Relaxed structures: Pm-3m RuAl(110) on R-3m KNdTe2(10-14)

11 cells of RuAl(110) on 3 of KNdTe2(10-14), with [1-13] along [20-2-1]; the film is strained by −1.3% and −1.8% in the plane and +1.3% along its normal. The learned potential PET-MAD placed the film on the substrate, for up to three pairs of terminations. DFT then relaxed up to 6 Å on each side of the interface, with the rest of the substrate held and the rest of the film rigid, and the same atoms of each slab alone.

The interface (66 Al, 21 K, 21 Nd, 66 Ru and 42 Te atoms), relaxed in r2SCAN+rVV10:
216
Lattice="0 9.6962 0 -13.7868 0 0 0 0 48" pbc="T T F"
Te -11.484 8.787 7.186
Te -6.888 8.787 7.186
Te -2.292 8.787 7.186
K -13.781 6.153 7.355
K -9.186 6.153 7.355
K -4.59 6.153 7.355
Te -11.488 3.461 7.513
Te -6.892 3.461 7.513
Te -2.297 3.461 7.513
Nd -13.784 1.187 7.597
Nd -9.188 1.187 7.597
Nd -4.592 1.187 7.597
Te -9.192 1.319 10.727
Te -4.596 1.319 10.727
Te -0.001 1.319 10.727
Nd -11.489 3.588 10.749
Nd -6.894 3.588 10.749
Nd -2.298 3.588 10.749
K -11.489 8.402 10.739
K -6.893 8.402 10.739
K -2.298 8.402 10.739
Te -9.196 5.808 10.88
Te -4.6 5.808 10.88
Te -0.004 5.808 10.88
Te -11.489 3.623 14.005
Te -6.893 3.623 14.005
Te -2.298 3.623 14.005
K -9.191 0.984 14.146
K -4.596 0.984 14.146
K 0 0.984 14.146
Nd -9.191 5.832 14.146
Nd -4.596 5.832 14.146
Nd 0 5.832 14.146
Te -11.489 8.041 14.286
Te -6.893 8.041 14.286
Te -2.298 8.041 14.286
Te -9.191 5.801 17.336
Te -4.596 5.801 17.336
Te 0 5.801 17.336
K -11.489 3.162 17.477
K -6.893 3.162 17.477
K -2.298 3.162 17.477
Nd -11.489 8.01 17.477
Nd -6.893 8.01 17.477
Nd -2.298 8.01 17.477
Te -9.191 0.523 17.617
Te -4.596 0.523 17.617
Te 0 0.523 17.617
Te -11.489 7.979 20.667
Te -6.893 7.979 20.667
Te -2.298 7.979 20.667
Nd -9.191 0.492 20.807
Nd -4.596 0.492 20.807
Nd 0 0.492 20.807
K -9.191 5.34 20.807
K -4.596 5.34 20.807
K 0 5.34 20.807
Te -11.489 2.701 20.948
Te -6.893 2.701 20.948
Te -2.298 2.701 20.948
Te -9.184 0.464 23.926
Te -4.597 0.477 23.944
Te -0.011 0.467 23.937
Nd -6.888 2.672 24.105
K -11.473 7.488 24.146
K -6.882 7.49 24.085
K -2.296 7.481 24.128
Nd -11.5 2.686 24.153
Nd -2.297 2.716 24.168
Te -9.173 4.843 24.261
Te -4.619 4.85 24.368
Te -13.767 4.871 24.357
K -9.128 9.665 27.145
K -13.663 0.004 27.172
K -4.526 9.667 27.174
Te -11.485 2.53 27.376
Te -2.346 2.605 27.41
Nd -9.073 4.786 27.485
Te -6.754 7.12 27.507
Te -6.972 2.44 27.65
Te -2.072 7.181 27.609
Nd -13.685 4.835 27.686
Nd -4.533 4.906 27.68
Te -11.164 7.13 27.794
Ru -12.2 1.738 30.024
Ru -3.359 2.509 30.013
Ru -8.321 3.344 30.026
Ru -7.165 0.81 30.101
Ru -9.746 6.125 30.057
Ru -0.928 6.951 30.09
Ru -5.885 7.753 30.063
Ru -10.893 8.662 30.122
Al -0.906 2.025 30.209
Al -10.812 3.856 30.207
Al -7.231 5.606 30.197
Al -3.429 7.368 30.236
Al -8.362 8.287 30.248
Ru -2.123 9.521 30.17
Al -4.656 0.297 30.303
Al -9.706 1.184 30.253
Al -5.801 2.952 30.256
Ru -13.384 4.201 30.305
Al -2.131 4.717 30.295
Ru -4.671 5.182 30.314
Al -12.28 6.48 30.292
Al -13.375 9.161 30.309
Al -11.536 0.34 32.249
Al -2.764 1.191 32.248
Al -9.024 4.728 32.212
Al -6.527 9.129 32.247
Ru -0.259 0.769 32.327
Ru -5.263 1.635 32.324
Al -7.763 2.072 32.263
Ru -10.257 2.539 32.297
Ru -1.494 3.389 32.32
Al -3.985 3.797 32.337
Ru -6.522 4.289 32.296
Ru -11.53 5.162 32.308
Al -0.274 5.637 32.331
Ru -2.772 6.049 32.327
Ru -7.8 6.92 32.296
Al -10.294 7.387 32.275
Ru -12.796 7.819 32.342
Al -1.51 8.255 32.286
Ru -4.02 8.684 32.333
Ru -9.032 9.58 32.311
Al -12.752 2.923 32.365
Al -5.302 6.531 32.361
Al -4.642 0.319 34.437
Ru -7.15 0.758 34.421
Al -9.646 1.205 34.425
Ru -12.146 1.622 34.437
Al -0.869 2.081 34.445
Ru -3.376 2.505 34.431
Al -5.892 2.963 34.431
Ru -8.398 3.412 34.404
Al -10.908 3.839 34.434
Ru -13.415 4.287 34.435
Al -2.137 4.72 34.439
Ru -4.646 5.161 34.435
Al -7.152 5.612 34.428
Ru -9.662 6.041 34.406
Al -12.168 6.486 34.438
Ru -0.898 6.937 34.436
Al -3.404 7.371 34.445
Ru -5.915 7.829 34.436
Al -8.414 8.25 34.423
Ru -10.91 8.697 34.423
Al -13.422 9.135 34.441
Ru -2.137 9.577 34.429
Al -11.537 0.318 36.556
Ru -0.256 0.759 36.571
Al -2.764 1.2 36.556
Ru -5.27 1.641 36.571
Al -7.777 2.081 36.556
Ru -10.283 2.522 36.571
Al -12.791 2.963 36.556
Ru -1.51 3.404 36.571
Al -4.017 3.844 36.556
Ru -6.523 4.285 36.571
Al -9.03 4.726 36.556
Ru -11.536 5.167 36.571
Al -0.257 5.607 36.556
Ru -2.763 6.048 36.571
Al -5.271 6.489 36.556
Ru -7.776 6.93 36.571
Al -10.284 7.37 36.556
Ru -12.79 7.811 36.571
Al -1.51 8.252 36.556
Ru -4.016 8.693 36.571
Al -6.524 9.133 36.556
Ru -9.03 9.574 36.571
Al -4.644 0.318 38.694
Ru -7.151 0.758 38.668
Al -9.657 1.199 38.694
Ru -12.165 1.639 38.668
Al -0.884 2.081 38.694
Ru -3.391 2.521 38.668
Al -5.897 2.962 38.694
Ru -8.405 3.402 38.668
Al -10.911 3.844 38.694
Ru -13.418 4.284 38.668
Al -2.137 4.725 38.694
Ru -4.644 5.165 38.668
Al -7.151 5.606 38.694
Ru -9.658 6.047 38.668
Al -12.164 6.488 38.694
Ru -0.884 6.928 38.668
Al -3.391 7.369 38.694
Ru -5.898 7.81 38.668
Al -8.404 8.251 38.694
Ru -10.911 8.691 38.668
Al -13.418 9.132 38.694
Ru -2.138 9.572 38.668
Al -11.54 0.317 40.768
Ru -0.26 0.757 40.799
Al -2.767 1.198 40.768
Ru -5.273 1.639 40.799
Al -7.78 2.08 40.768
Ru -10.286 2.52 40.799
Al -12.794 2.961 40.768
Ru -1.513 3.402 40.799
Al -4.02 3.843 40.768
Ru -6.526 4.283 40.799
Al -9.034 4.724 40.768
Ru -11.54 5.165 40.799
Al -0.26 5.606 40.768
Ru -2.766 6.046 40.799
Al -5.274 6.487 40.768
Ru -7.78 6.928 40.799
Al -10.287 7.369 40.768
Ru -12.793 7.809 40.799
Al -1.514 8.25 40.768
Ru -4.02 8.691 40.799
Al -6.527 9.132 40.768
Ru -9.033 9.572 40.799

The strained slab of Pm-3m RuAl(110) alone (66 Al and 66 Ru atoms), relaxed in r2SCAN+rVV10:
132
Lattice="0 9.6962 0 -13.7868 0 0 0 0 24" pbc="T T F"
Al -4.658 0.373 6.707
Ru -7.165 0.814 6.683
Al -9.671 1.255 6.707
Ru -12.178 1.696 6.683
Al -0.898 2.137 6.707
Ru -3.405 2.577 6.683
Al -5.912 3.018 6.707
Ru -8.418 3.459 6.683
Al -10.925 3.9 6.707
Ru -13.432 4.34 6.683
Al -2.152 4.781 6.707
Ru -4.658 5.222 6.683
Al -7.165 5.662 6.708
Ru -9.671 6.103 6.683
Al -12.178 6.544 6.707
Ru -0.898 6.984 6.683
Al -3.404 7.426 6.707
Ru -5.911 7.866 6.683
Al -8.418 8.307 6.707
Ru -10.925 8.748 6.683
Al -13.432 9.188 6.707
Ru -2.152 9.629 6.683
Al -11.552 0.374 8.808
Ru -0.272 0.815 8.814
Al -2.778 1.255 8.809
Ru -5.285 1.696 8.814
Al -7.792 2.137 8.808
Ru -10.298 2.578 8.814
Al -12.805 3.018 8.808
Ru -1.525 3.459 8.814
Al -4.031 3.9 8.808
Ru -6.538 4.34 8.814
Al -9.045 4.781 8.808
Ru -11.552 5.222 8.814
Al -0.271 5.663 8.809
Ru -2.778 6.103 8.814
Al -5.285 6.544 8.808
Ru -7.792 6.985 8.814
Al -10.298 7.425 8.808
Ru -12.805 7.866 8.814
Al -1.525 8.307 8.808
Ru -4.031 8.748 8.814
Al -6.538 9.188 8.808
Ru -9.045 9.629 8.814
Al -4.658 0.374 10.93
Ru -7.165 0.814 10.929
Al -9.671 1.255 10.93
Ru -12.178 1.696 10.929
Al -0.898 2.137 10.93
Ru -3.405 2.577 10.929
Al -5.912 3.018 10.93
Ru -8.418 3.459 10.929
Al -10.925 3.9 10.93
Ru -13.432 4.34 10.929
Al -2.152 4.781 10.93
Ru -4.658 5.222 10.929
Al -7.165 5.663 10.93
Ru -9.672 6.103 10.929
Al -12.178 6.544 10.93
Ru -0.898 6.985 10.929
Al -3.405 7.426 10.93
Ru -5.912 7.866 10.929
Al -8.418 8.307 10.93
Ru -10.925 8.748 10.929
Al -13.432 9.188 10.93
Ru -2.151 9.629 10.929
Al -11.552 0.374 13.053
Ru -0.271 0.815 13.069
Al -2.779 1.255 13.053
Ru -5.284 1.696 13.069
Al -7.792 2.137 13.053
Ru -10.298 2.578 13.069
Al -12.805 3.018 13.053
Ru -1.524 3.459 13.069
Al -4.032 3.9 13.053
Ru -6.538 4.341 13.069
Al -9.045 4.781 13.053
Ru -11.551 5.222 13.069
Al -0.272 5.662 13.053
Ru -2.778 6.104 13.069
Al -5.285 6.544 13.053
Ru -7.791 6.985 13.069
Al -10.299 7.425 13.053
Ru -12.804 7.867 13.069
Al -1.525 8.307 13.053
Ru -4.031 8.748 13.069
Al -6.539 9.188 13.053
Ru -9.044 9.629 13.069
Al -4.659 0.373 15.192
Ru -7.166 0.813 15.166
Al -9.672 1.254 15.192
Ru -12.179 1.694 15.166
Al -0.899 2.136 15.192
Ru -3.406 2.576 15.166
Al -5.912 3.017 15.192
Ru -8.419 3.457 15.166
Al -10.926 3.899 15.192
Ru -13.433 4.339 15.166
Al -2.152 4.78 15.192
Ru -4.659 5.22 15.166
Al -7.165 5.662 15.192
Ru -9.672 6.102 15.166
Al -12.179 6.543 15.192
Ru -0.899 6.983 15.166
Al -3.405 7.425 15.192
Ru -5.912 7.865 15.166
Al -8.419 8.306 15.192
Ru -10.926 8.746 15.166
Al -13.432 9.188 15.192
Ru -2.152 9.628 15.166
Al -11.555 0.372 17.266
Ru -0.274 0.812 17.297
Al -2.782 1.254 17.266
Ru -5.288 1.694 17.297
Al -7.795 2.135 17.266
Ru -10.301 2.575 17.297
Al -12.809 3.017 17.266
Ru -1.528 3.457 17.297
Al -4.035 3.898 17.266
Ru -6.541 4.338 17.297
Al -9.048 4.779 17.266
Ru -11.554 5.22 17.297
Al -0.275 5.661 17.266
Ru -2.781 6.101 17.297
Al -5.288 6.542 17.266
Ru -7.794 6.983 17.297
Al -10.302 7.424 17.266
Ru -12.808 7.864 17.297
Al -1.528 8.305 17.266
Ru -4.034 8.746 17.297
Al -6.542 9.187 17.266
Ru -9.048 9.627 17.297
